Relaxed crystal structures

Li3VS4 (I-42m), relaxed in r2SCAN+rVV10:
{"group": "I-42m", "cell": {"a": 5.527, "c": 10.582}, "sites": [["V", "2a", 0, 0, 0], ["Li", "2b", 0, 0, 0.5], ["Li", "4d", 0, 0.5, 0.25], ["S", "8i", 0.2254, 0.2254, 0.1163]]}

Na3TaTe4 (I-43m), relaxed in r2SCAN+rVV10:
{"group": "I-43m", "cell": {"a": 7.963}, "sites": [["Ta", "2a", 0, 0, 0], ["Na", "6b", 0, 0.5, 0.5], ["Te", "8c", 0.1901, 0.1901, 0.1901]]}

Li3SbS4 (P-43m), relaxed in r2SCAN+rVV10:
{"group": "P-43m", "cell": {"a": 6.045}, "sites": [["Li", "3c", 0, 0.5, 0.5], ["Sb", "1b", 0.5, 0.5, 0.5], ["S", "4e", 0.2774, 0.2774, 0.2774]]}
